Relaxed structures from a DFT study of these cases, among others:
- tricarbonyl(2,3-dimethylbutadiene)ruthenium adsorbed on a full inhibitor layer of ethanol (bound by EtOH → C2H5O* + ½ H2; 5.7 per nm²) on bare Ru(0001)
- the reaction Ru(dmbd)(CO)3 → Ru(dmbd)(CO)2* + CO* (Ru(dmbd)(CO)3 = tricarbonyl(2,3-dimethylbutadiene)ruthenium) at a full inhibitor layer of ethanol (bound by EtOH → C2H5O* + ½ H2; 5.7 per nm²) on bare Ru(0001)
- the reaction Ru(dmbd)(CO)3 → C9H9O3Ru* + H* (by C-H scission; Ru(dmbd)(CO)3 = tricarbonyl(2,3-dimethylbutadiene)ruthenium) at a full inhibitor layer of ethanol (bound by EtOH → C2H5O* + ½ H2; 5.7 per nm²) on bare Ru(0001)
- the reaction [C2H5O]* + Ru(dmbd)(CO)3 → [C2H5O]Ru(dmbd)(CO)2* + CO (Ru(dmbd)(CO)3 = tricarbonyl(2,3-dimethylbutadiene)ruthenium) at a full inhibitor layer of ethanol (bound by EtOH → C2H5O* + ½ H2; 5.7 per nm²) on bare Ru(0001)
- tricarbonyl(2,3-dimethylbutadiene)ruthenium adsorbed on a full inhibitor layer of ethanol (bound by EtOH → C2H5O* + ½ H2; 5.7 per nm²), less one molecule per cell, on bare Ru(0001)
- the reaction [C2H5O]* + Ru(dmbd)(CO)3 → [C2H5O]Ru(dmbd)(CO)2* + CO (Ru(dmbd)(CO)3 = tricarbonyl(2,3-dimethylbutadiene)ruthenium) at a full inhibitor layer of ethanol (bound by EtOH → C2H5O* + ½ H2; 5.7 per nm²), less one molecule per cell, on bare Ru(0001)
- the reaction Ru(dmbd)(CO)3 → Ru(dmbd)(CO)2* + CO* (Ru(dmbd)(CO)3 = tricarbonyl(2,3-dimethylbutadiene)ruthenium) at a full inhibitor layer of ethanol (bound by EtOH → C2H5O* + ½ H2; 5.7 per nm²), less one molecule per cell, on bare Ru(0001)
- the reaction Ru(dmbd)(CO)3 → Ru(dmbd)(CO)3* (between the inhibitors; Ru(dmbd)(CO)3 = tricarbonyl(2,3-dimethylbutadiene)ruthenium) at a full inhibitor layer of ethanol (bound by EtOH → C2H5O* + ½ H2; 5.7 per nm²), less one molecule per cell, on bare Ru(0001)

They can include metastable forms and reference structures, such as a clean host or a free molecule. Learned potentials proposed many of the starting structures, and made any amorphous part.

A slab (C18H45O9Ru100), relaxed in r2SCAN+rVV10 with the first 50 atoms held:
172
Lattice="13.485 0 0 -6.7425 11.6784 0 0 0 25" pbc="T T F"
Ru 0 1.557 6
Ru 2.697 1.557 6
Ru 5.394 1.557 6
Ru 8.091 1.557 6
Ru 10.788 1.557 6
Ru -1.349 3.893 6
Ru 1.348 3.893 6
Ru 4.045 3.893 6
Ru 6.742 3.893 6
Ru 9.439 3.893 6
Ru -2.697 6.229 6
Ru 0 6.229 6
Ru 2.697 6.229 6
Ru 5.394 6.229 6
Ru 8.091 6.229 6
Ru -4.046 8.564 6
Ru -1.349 8.564 6
Ru 1.348 8.564 6
Ru 4.045 8.564 6
Ru 6.742 8.564 6
Ru -5.394 10.9 6
Ru -2.697 10.9 6
Ru 0 10.9 6
Ru 2.697 10.9 6
Ru 5.394 10.9 6
Ru 1.348 0.779 8.126
Ru 4.045 0.779 8.126
Ru 6.742 0.779 8.126
Ru 9.439 0.779 8.126
Ru 12.136 0.779 8.126
Ru 0 3.114 8.126
Ru 2.697 3.114 8.126
Ru 5.394 3.114 8.126
Ru 8.091 3.114 8.126
Ru 10.788 3.114 8.126
Ru -1.349 5.45 8.126
Ru 1.348 5.45 8.126
Ru 4.045 5.45 8.126
Ru 6.742 5.45 8.126
Ru 9.439 5.45 8.126
Ru -2.697 7.786 8.126
Ru 0 7.786 8.126
Ru 2.697 7.786 8.126
Ru 5.394 7.786 8.126
Ru 8.091 7.786 8.126
Ru -4.046 10.121 8.126
Ru -1.349 10.121 8.126
Ru 1.348 10.121 8.126
Ru 4.045 10.121 8.126
Ru 6.742 10.121 8.126
Ru 0.014 1.551 10.24
Ru 2.687 1.55 10.244
Ru 10.788 1.551 10.249
Ru -1.347 3.896 10.243
Ru 4.047 3.905 10.241
Ru 6.737 3.889 10.249
Ru 0.01 6.228 10.246
Ru 8.091 6.236 10.241
Ru 6.744 8.541 10.247
Ru 4.046 8.564 10.241
Ru -2.687 10.898 10.245
Ru 5.406 1.554 10.258
Ru 8.097 1.569 10.252
Ru 1.342 3.899 10.252
Ru 9.449 3.88 10.261
Ru -2.706 6.212 10.258
Ru 2.696 6.225 10.253
Ru 5.396 6.228 10.259
Ru -4.051 8.556 10.26
Ru -1.329 8.576 10.251
Ru 1.35 8.572 10.282
Ru -5.394 10.906 10.269
Ru -0.001 10.892 10.256
Ru 2.712 10.901 10.252
Ru 5.391 10.906 10.286
Ru 9.398 0.744 12.299
Ru 4.07 0.813 12.293
Ru 6.816 0.777 12.32
Ru 12.127 0.81 12.309
Ru -0.039 3.115 12.287
Ru 2.725 3.133 12.295
Ru 5.343 3.115 12.303
Ru 10.838 3.108 12.317
Ru 8.075 3.176 12.313
Ru 1.386 5.427 12.29
Ru 6.766 5.413 12.307
Ru 9.422 5.441 12.298
Ru -1.335 5.492 12.305
Ru 4.028 5.47 12.293
Ru -2.671 7.749 12.275
Ru 2.664 7.743 12.296
Ru -0.009 7.754 12.333
Ru 5.329 7.81 12.318
Ru 8.084 7.819 12.332
Ru -3.975 10.128 12.281
Ru -1.385 10.14 12.335
Ru 1.343 10.12 12.307
Ru 4.072 10.06 12.343
Ru 6.759 10.085 12.285
Ru 1.34 0.773 12.361
O 8.154 0.22 13.928
O -1.278 2.424 13.88
O 4.031 2.401 13.852
O -1.272 6.938 13.879
O 7.846 4.552 13.968
O 4.778 8.968 14.05
O -2.742 10.425 13.965
O 7.898 8.461 14.207
O 1.468 0.813 14.323
H 3.084 7.797 14.462
H 6.426 7.147 14.83
H 8.561 1.965 14.916
H -2.855 8.598 14.916
H -5.792 10.579 14.907
H 13.147 0.09 15.032
C 3.875 8.402 14.979
C 8.479 0.897 15.147
H 6.667 3.285 15.08
C -0.885 2.769 15.212
H 2.335 3.985 15.229
C 7.161 4.258 15.194
H -2.612 5.153 15.248
C 7.352 7.62 15.195
C -2.887 9.666 15.159
H 2.574 10.084 15.176
C -5.993 11.627 15.168
C 3.881 2.493 15.268
H -0.845 3.861 15.27
H 3.971 4.651 15.301
H 6.373 5.005 15.336
C -1.076 6.658 15.264
H 0.129 2.39 15.352
H -0.203 5.998 15.35
H 8.061 6.806 15.389
H 9.467 0.553 15.464
H 3.203 1.69 15.562
H 4.426 7.681 15.599
H -3.883 9.868 15.559
H 4.863 2.321 15.723
C 3.328 3.842 15.666
H -0.826 9.89 15.698
H 6.453 0.88 15.832
C -2.315 6.019 15.848
H -3.151 6.722 15.848
H -0.836 7.599 15.77
C 3.202 9.46 15.817
H 10.636 2.592 16.053
C -1.812 10.039 16.147
C 7.448 0.646 16.214
H 11.613 1.121 16.19
C 11.641 2.211 16.233
H 8.899 3.533 16.256
H 6.336 9.174 16.285
H 3.947 10.091 16.309
C 8.089 4.25 16.387
H -1.902 11.088 16.434
C 7.067 8.385 16.472
H 0.713 11.282 16.532
C 1.131 0.199 16.619
H 8.532 5.231 16.555
H 2.57 8.998 16.58
H 3.253 3.914 16.755
H -4.561 11.629 16.791
H 0.984 1.246 16.893
H -2.135 5.689 16.875
H 7.977 8.841 16.87
H -1.888 9.425 17.049
H 7.649 1.276 17.085
H 11.95 2.509 17.239
H 6.663 7.708 17.231
H 7.526 3.971 17.282
H -6.22 11.262 17.286

A slab (C27H55O12Ru101), relaxed in r2SCAN+rVV10 with the first 50 atoms held:
195
Lattice="13.485 0 0 -6.7425 11.6784 0 0 0 30" pbc="T T F"
Ru 0 1.557 6
Ru 2.697 1.557 6
Ru 5.394 1.557 6
Ru 8.091 1.557 6
Ru 10.788 1.557 6
Ru -1.349 3.893 6
Ru 1.348 3.893 6
Ru 4.045 3.893 6
Ru 6.742 3.893 6
Ru 9.439 3.893 6
Ru -2.697 6.229 6
Ru 0 6.229 6
Ru 2.697 6.229 6
Ru 5.394 6.229 6
Ru 8.091 6.229 6
Ru -4.046 8.564 6
Ru -1.349 8.564 6
Ru 1.348 8.564 6
Ru 4.045 8.564 6
Ru 6.742 8.564 6
Ru -5.394 10.9 6
Ru -2.697 10.9 6
Ru 0 10.9 6
Ru 2.697 10.9 6
Ru 5.394 10.9 6
Ru 1.348 0.779 8.126
Ru 4.045 0.779 8.126
Ru 6.742 0.779 8.126
Ru 9.439 0.779 8.126
Ru 12.136 0.779 8.126
Ru 0 3.114 8.126
Ru 2.697 3.114 8.126
Ru 5.394 3.114 8.126
Ru 8.091 3.114 8.126
Ru 10.788 3.114 8.126
Ru -1.349 5.45 8.126
Ru 1.348 5.45 8.126
Ru 4.045 5.45 8.126
Ru 6.742 5.45 8.126
Ru 9.439 5.45 8.126
Ru -2.697 7.786 8.126
Ru 0 7.786 8.126
Ru 2.697 7.786 8.126
Ru 5.394 7.786 8.126
Ru 8.091 7.786 8.126
Ru -4.046 10.121 8.126
Ru -1.349 10.121 8.126
Ru 1.348 10.121 8.126
Ru 4.045 10.121 8.126
Ru 6.742 10.121 8.126
Ru 0.013 1.557 10.232
Ru 8.09 1.559 10.244
Ru -1.34 3.905 10.23
Ru 6.728 3.886 10.249
Ru 8.084 6.247 10.25
Ru -1.332 8.566 10.25
Ru 4.046 8.569 10.243
Ru -2.692 10.892 10.216
Ru 2.705 10.898 10.239
Ru 5.395 1.547 10.266
Ru 10.781 1.549 10.252
Ru 2.702 1.554 10.258
Ru 1.36 3.896 10.259
Ru 4.041 3.922 10.256
Ru 9.446 3.887 10.25
Ru -2.694 6.21 10.261
Ru -0.002 6.224 10.251
Ru 2.698 6.231 10.261
Ru 5.372 6.231 10.284
Ru -4.061 8.555 10.256
Ru 1.351 8.565 10.259
Ru 6.749 8.558 10.272
Ru -5.393 10.903 10.261
Ru -0.001 10.903 10.252
Ru 5.393 10.898 10.257
Ru 1.316 0.754 12.344
Ru 6.806 0.793 12.331
Ru 9.441 0.783 12.284
Ru 12.144 0.819 12.281
Ru -0.022 3.108 12.282
Ru 2.732 3.096 12.309
Ru 5.355 3.113 12.299
Ru 10.845 3.092 12.292
Ru 8.102 3.154 12.284
Ru 1.33 5.421 12.317
Ru 6.762 5.417 12.295
Ru 9.411 5.416 12.282
Ru -1.332 5.474 12.335
Ru -2.669 7.767 12.277
Ru 0.026 7.804 12.28
Ru 2.676 7.837 12.303
Ru 5.391 7.799 12.3
Ru -3.999 10.123 12.265
Ru -1.339 10.114 12.293
Ru 1.348 10.087 12.281
Ru 4.049 10.118 12.337
Ru 6.746 10.12 12.287
Ru 4.057 0.787 12.366
Ru 8.114 7.806 12.364
Ru 4.061 5.463 12.507
H 2.667 6.301 13.29
O -1.273 2.383 13.837
O -2.687 10.666 13.844
O 3.996 2.291 13.864
O 8.035 4.611 13.857
O 1.198 0.646 14.309
H 9.166 0.65 14.253
O 7.071 0.823 14.32
O -1.384 5.588 14.307
H -2.114 7.55 14.286
O 8.491 7.845 14.314
O 4.088 10.161 14.33
H 5.135 8.381 14.42
H 1.494 10.778 14.411
C 8.212 0.185 14.715
H 1.451 5.384 14.725
C 4.364 5.436 14.678
H -3.281 6.297 14.739
H -5.173 10.322 14.666
H 6.598 10.786 14.663
H 5.205 4.748 14.821
C -2.22 6.555 14.845
H 3.41 8.268 14.791
H 4.767 6.428 14.892
C 4.285 8.933 14.928
C -5.863 11.129 14.959
H 6.823 6.925 15.112
H -0.837 9.107 15.092
H 3.093 1.014 15.166
C 3.652 1.943 15.221
H 9.739 3.217 15.164
C 7.877 4.231 15.227
H -3.31 9.295 15.232
C -2.683 10.194 15.202
C -1.066 2.469 15.256
H 7.216 3.357 15.25
C 7.522 7.75 15.322
H 6.919 8.664 15.341
H -0.001 2.292 15.426
H -0.671 10.814 15.474
H 11.818 0.427 15.592
H 2.958 2.702 15.569
H -1.318 3.492 15.554
C 1.914 4.92 15.598
C 3.349 5.05 15.741
C -1.278 9.931 15.654
H 5.513 1.037 15.803
H 10.528 1.595 15.767
C 9.213 3.899 15.834
H 7.393 5.058 15.751
H -3.151 10.96 15.823
H 1.413 3.998 15.876
C 11.582 1.429 15.954
H 9.831 4.783 15.964
C 4.853 1.839 16.114
H 5.427 2.763 16.088
C 8.422 0.257 16.22
O 1.36 8.801 16.174
C -1.867 6.805 16.295
H -0.818 7.078 16.384
C 4.62 9.088 16.401
H 8.431 1.298 16.543
H 5.47 9.758 16.528
C -5.805 11.309 16.472
H 2.62 11.459 16.494
C 1.685 7.78 16.589
H 8.737 6.63 16.733
H -2.483 7.591 16.728
C 8.164 7.558 16.684
H -1.248 9.684 16.717
H 0.865 11.42 16.728
H 1.916 0.017 16.763
H 0.184 0.332 16.822
H 9.091 3.418 16.808
H -2.024 5.887 16.865
H 4.855 8.122 16.852
H -4.645 8.385 16.91
H 3.77 9.515 16.934
H 11.74 1.473 17.035
H 5.65 5.905 16.968
H -5.952 10.356 16.981
H 4.52 1.674 17.143
C 3.836 4.733 17.055
H 5.903 4.205 17.365
Ru 2.164 6.128 17.401
C 5.232 5.055 17.506
H 7.396 7.53 17.462
H 2.209 3.399 17.647
C 2.91 4.154 17.986
C 0.529 5.703 18.277
H 5.232 5.285 18.573
C 3.017 7.059 18.841
O -0.395 5.354 18.859
H 3.263 4.01 19.001
O 3.553 7.6 19.698

A slab (C27H55O12Ru101), relaxed in r2SCAN+rVV10 with the first 50 atoms held:
195
Lattice="13.485 0 0 -6.7425 11.6784 0 0 0 30" pbc="T T F"
Ru 0 1.557 6
Ru 2.697 1.557 6
Ru 5.394 1.557 6
Ru 8.091 1.557 6
Ru 10.788 1.557 6
Ru -1.349 3.893 6
Ru 1.348 3.893 6
Ru 4.045 3.893 6
Ru 6.742 3.893 6
Ru 9.439 3.893 6
Ru -2.697 6.229 6
Ru 0 6.229 6
Ru 2.697 6.229 6
Ru 5.394 6.229 6
Ru 8.091 6.229 6
Ru -4.046 8.564 6
Ru -1.349 8.564 6
Ru 1.348 8.564 6
Ru 4.045 8.564 6
Ru 6.742 8.564 6
Ru -5.394 10.9 6
Ru -2.697 10.9 6
Ru 0 10.9 6
Ru 2.697 10.9 6
Ru 5.394 10.9 6
Ru 1.348 0.779 8.126
Ru 4.045 0.779 8.126
Ru 6.742 0.779 8.126
Ru 9.439 0.779 8.126
Ru 12.136 0.779 8.126
Ru 0 3.114 8.126
Ru 2.697 3.114 8.126
Ru 5.394 3.114 8.126
Ru 8.091 3.114 8.126
Ru 10.788 3.114 8.126
Ru -1.349 5.45 8.126
Ru 1.348 5.45 8.126
Ru 4.045 5.45 8.126
Ru 6.742 5.45 8.126
Ru 9.439 5.45 8.126
Ru -2.697 7.786 8.126
Ru 0 7.786 8.126
Ru 2.697 7.786 8.126
Ru 5.394 7.786 8.126
Ru 8.091 7.786 8.126
Ru -4.046 10.121 8.126
Ru -1.349 10.121 8.126
Ru 1.348 10.121 8.126
Ru 4.045 10.121 8.126
Ru 6.742 10.121 8.126
Ru 0.012 1.55 10.24
Ru 2.686 1.549 10.239
Ru 5.411 1.546 10.242
Ru 8.096 1.555 10.246
Ru -1.341 3.895 10.233
Ru 4.051 3.907 10.222
Ru 6.734 3.892 10.231
Ru 9.452 3.875 10.242
Ru -2.693 6.218 10.243
Ru 0.007 6.215 10.241
Ru 8.087 6.257 10.235
Ru 4.038 8.567 10.237
Ru -2.695 10.889 10.242
Ru 2.708 10.913 10.249
Ru 10.78 1.545 10.254
Ru 1.351 3.896 10.257
Ru 2.709 6.211 10.264
Ru 5.382 6.23 10.279
Ru -4.05 8.571 10.271
Ru -1.339 8.571 10.26
Ru 1.353 8.565 10.28
Ru 6.756 8.56 10.265
Ru -5.388 10.9 10.3
Ru 0.002 10.898 10.261
Ru 5.391 10.909 10.261
Ru 4.073 0.824 12.268
Ru 6.827 0.791 12.328
Ru 9.384 0.782 12.346
Ru 12.138 0.808 12.307
Ru -0.047 3.112 12.278
Ru 2.737 3.124 12.285
Ru 5.347 3.116 12.285
Ru 10.841 3.097 12.304
Ru 8.074 3.155 12.276
Ru 1.337 5.42 12.307
Ru 6.778 5.418 12.272
Ru 9.403 5.424 12.255
Ru -1.361 5.494 12.312
Ru -2.667 7.7 12.295
Ru 2.683 7.729 12.322
Ru 0.034 7.781 12.296
Ru 5.383 7.837 12.29
Ru -3.951 10.122 12.331
Ru 1.375 10.087 12.293
Ru 4.079 10.095 12.302
Ru 6.727 10.131 12.303
Ru 1.358 0.789 12.36
Ru 4.017 5.495 12.391
Ru 8.103 7.806 12.37
Ru -1.376 10.135 12.366
H -0.001 9.331 13.345
O 4.057 2.358 13.791
O 7.99 4.625 13.835
O -1.296 2.423 13.87
O -1.856 6.591 14.016
O 5.068 9.315 13.97
O -2.634 10.326 14.043
O 8.082 0.82 14.067
H 2.949 7.367 14.215
O 1.472 0.939 14.327
C 3.617 6.442 14.323
O 8.342 7.778 14.34
H 0.947 5.827 14.566
H 4.566 6.846 14.671
H -2.838 4.945 14.8
H 1.925 10.638 14.784
H 6.98 11.06 14.835
H 6.407 4.187 15.03
C -2.693 6.008 15.033
H -3.672 6.494 14.997
H -1.694 8.741 14.976
H -4.783 10.733 14.997
H 0.231 11.046 15.021
C 1.241 11.46 15.049
H -0.875 3.982 15.114
C 7.417 4.598 15.139
H -3.448 8.787 15.132
H 3.398 9.025 15.149
C -2.544 9.403 15.145
C -5.546 11.51 15.14
C 4.082 2.375 15.211
C -0.926 2.891 15.175
H 6.502 7.44 15.172
H 7.046 9.101 15.237
H 4.163 11.433 15.239
H 5.235 0.594 15.322
C 1.548 5.316 15.335
C 7.394 8.068 15.325
C 4.45 9.314 15.256
H 6.198 2.07 15.361
H 0.08 2.506 15.368
C 2.95 5.653 15.392
H 3.136 1.943 15.546
H 4.123 3.419 15.51
H 1.249 4.29 15.509
H 7.329 5.629 15.474
H 8.452 2.804 15.631
C 5.272 1.611 15.708
H 10.563 2.684 15.91
H 4.932 8.556 15.883
C 4.54 10.662 15.917
C 8.24 3.771 16.09
C 11.579 2.467 16.236
O 0.46 8.881 16.162
H 5.564 10.906 16.187
H 9.176 4.268 16.337
C 8.292 0.289 16.443
H -1.061 5.712 16.387
C -2.053 6.161 16.387
H 9.256 0.794 16.478
H 11.652 1.404 16.455
H 5.402 6.441 16.476
C -2.392 10.112 16.474
C 1.137 0.222 16.61
C 3.593 5.243 16.612
C 1.018 7.961 16.56
H -1.421 10.593 16.572
H -3.171 10.861 16.619
H -1.946 7.212 16.663
C 7.955 7.855 16.724
H 0.315 0.909 16.816
H 7.528 0.982 16.788
H 5.273 1.573 16.802
H 3.939 10.667 16.829
H 2.066 0.705 16.921
H 5.643 4.738 16.881
H 8.31 6.833 16.874
H -4.696 8.532 16.913
H 7.693 3.596 17.021
C 4.988 5.599 17.024
H 1.578 11.123 17.136
H -1.713 3.022 17.159
H 2.162 3.676 17.17
H -2.655 5.668 17.156
H -5.741 11.01 17.231
Ru 1.826 6.385 17.252
H -2.475 9.378 17.281
C 2.813 4.462 17.534
H 7.18 8.061 17.468
H 5.013 5.836 18.089
C 0.396 5.79 18.362
H 3.28 4.245 18.489
C 2.774 7.364 18.591
O -0.385 5.375 19.091
O 3.388 7.966 19.351

A slab (C18H45O9Ru100), relaxed in r2SCAN+rVV10 with the first 50 atoms held:
172
Lattice="13.485 0 0 -6.7425 11.6784 0 0 0 25" pbc="T T F"
Ru 0 1.557 6
Ru 2.697 1.557 6
Ru 5.394 1.557 6
Ru 8.091 1.557 6
Ru 10.788 1.557 6
Ru -1.349 3.893 6
Ru 1.348 3.893 6
Ru 4.045 3.893 6
Ru 6.742 3.893 6
Ru 9.439 3.893 6
Ru -2.697 6.229 6
Ru 0 6.229 6
Ru 2.697 6.229 6
Ru 5.394 6.229 6
Ru 8.091 6.229 6
Ru -4.046 8.564 6
Ru -1.349 8.564 6
Ru 1.348 8.564 6
Ru 4.045 8.564 6
Ru 6.742 8.564 6
Ru -5.394 10.9 6
Ru -2.697 10.9 6
Ru 0 10.9 6
Ru 2.697 10.9 6
Ru 5.394 10.9 6
Ru 1.348 0.779 8.126
Ru 4.045 0.779 8.126
Ru 6.742 0.779 8.126
Ru 9.439 0.779 8.126
Ru 12.136 0.779 8.126
Ru 0 3.114 8.126
Ru 2.697 3.114 8.126
Ru 5.394 3.114 8.126
Ru 8.091 3.114 8.126
Ru 10.788 3.114 8.126
Ru -1.349 5.45 8.126
Ru 1.348 5.45 8.126
Ru 4.045 5.45 8.126
Ru 6.742 5.45 8.126
Ru 9.439 5.45 8.126
Ru -2.697 7.786 8.126
Ru 0 7.786 8.126
Ru 2.697 7.786 8.126
Ru 5.394 7.786 8.126
Ru 8.091 7.786 8.126
Ru -4.046 10.121 8.126
Ru -1.349 10.121 8.126
Ru 1.348 10.121 8.126
Ru 4.045 10.121 8.126
Ru 6.742 10.121 8.126
Ru 0.014 1.55 10.239
Ru 2.683 1.553 10.24
Ru 5.404 1.556 10.247
Ru -1.347 3.89 10.236
Ru 4.047 3.905 10.237
Ru 6.735 3.893 10.243
Ru -2.7 6.215 10.239
Ru 0.008 6.225 10.239
Ru 8.087 6.252 10.243
Ru 4.047 8.564 10.245
Ru 0.001 10.899 10.249
Ru 10.774 1.541 10.259
Ru 8.094 1.56 10.257
Ru 1.344 3.9 10.251
Ru 9.453 3.884 10.252
Ru 2.695 6.228 10.253
Ru 5.394 6.232 10.258
Ru -4.057 8.564 10.279
Ru -1.33 8.574 10.251
Ru 1.349 8.562 10.265
Ru 6.748 8.55 10.267
Ru -5.386 10.905 10.288
Ru -2.691 10.894 10.251
Ru 2.711 10.907 10.267
Ru 5.387 10.902 10.265
Ru 4.061 0.82 12.28
Ru 6.816 0.779 12.321
Ru 12.127 0.811 12.302
Ru -0.024 3.116 12.288
Ru 2.731 3.142 12.293
Ru 5.341 3.118 12.301
Ru 10.839 3.097 12.308
Ru 8.085 3.164 12.286
Ru 1.392 5.43 12.29
Ru 6.749 5.438 12.302
Ru 9.409 5.411 12.29
Ru -1.345 5.487 12.286
Ru 4.038 5.479 12.292
Ru -2.67 7.736 12.267
Ru 0.001 7.743 12.34
Ru 2.667 7.748 12.291
Ru 5.339 7.818 12.331
Ru -3.959 10.124 12.326
Ru -1.371 10.146 12.314
Ru 1.339 10.071 12.274
Ru 4.068 10.07 12.34
Ru 6.755 10.132 12.285
Ru 1.348 0.772 12.367
Ru 9.375 0.758 12.356
Ru 8.102 7.799 12.385
O -1.286 2.374 13.835
O 4.004 2.436 13.828
O 8.072 4.687 13.832
O -1.291 6.842 13.901
O 4.869 9.013 14.026
O -2.553 10.361 14.025
O 7.987 0.668 14.083
O 1.413 0.783 14.344
O 8.416 7.826 14.342
H 3.085 8.204 14.732
H 1.685 10.397 14.695
H 6.847 10.903 14.738
H -4.92 10.52 14.913
H -0.001 10.906 14.875
H 0.408 4.993 14.954
H -1.36 9.001 14.993
C 1.033 11.25 14.977
C 4.109 8.442 15.086
H -3.103 8.688 15.099
C -2.338 9.473 15.128
C -5.661 11.317 15.081
C 3.941 2.631 15.24
H 6.804 8.769 15.219
C -1.173 2.383 15.257
H 9.965 3.636 15.339
C 8.122 4.69 15.257
C -1.221 6.381 15.252
H 6.771 7.018 15.293
H 10.439 1.374 15.422
H 8.539 2.589 15.379
H 3.807 3.705 15.421
H -1.994 5.614 15.378
H 0.907 6.621 15.439
H 4.572 7.489 15.369
C 7.443 7.89 15.354
H 11.84 0.31 15.509
H -0.116 2.243 15.495
H 6.076 2.647 15.476
H 5.326 1.055 15.595
H 3.054 2.095 15.591
H -1.487 3.368 15.616
H 7.092 4.634 15.629
H 8.553 5.644 15.557
C 0.15 5.846 15.591
C 8.954 3.534 15.737
C 11.451 1.281 15.817
C 5.208 2.106 15.861
H -1.476 7.216 15.913
H 3.616 10.341 15.948
C 4.055 9.394 16.257
C 1.292 11.645 16.417
C -2.368 10.209 16.451
H 9.061 0.295 16.572
H 0.183 5.52 16.634
H 5.06 9.592 16.637
H -3.282 10.79 16.554
H -1.52 10.885 16.555
C -5.738 11.633 16.568
H 7.368 0.778 16.711
C 8.106 7.953 16.72
H 0.194 0.642 16.797
H 9.004 3.513 16.83
H -4.758 8.845 16.804
H 1.936 0.415 16.902
H 11.411 1.319 16.909
H 8.746 7.087 16.904
H 5.181 2.198 16.95
H 3.452 8.977 17.068
H -5.895 10.719 17.145
H 1.106 10.789 17.071
H -2.325 9.487 17.272
H 7.345 7.988 17.506
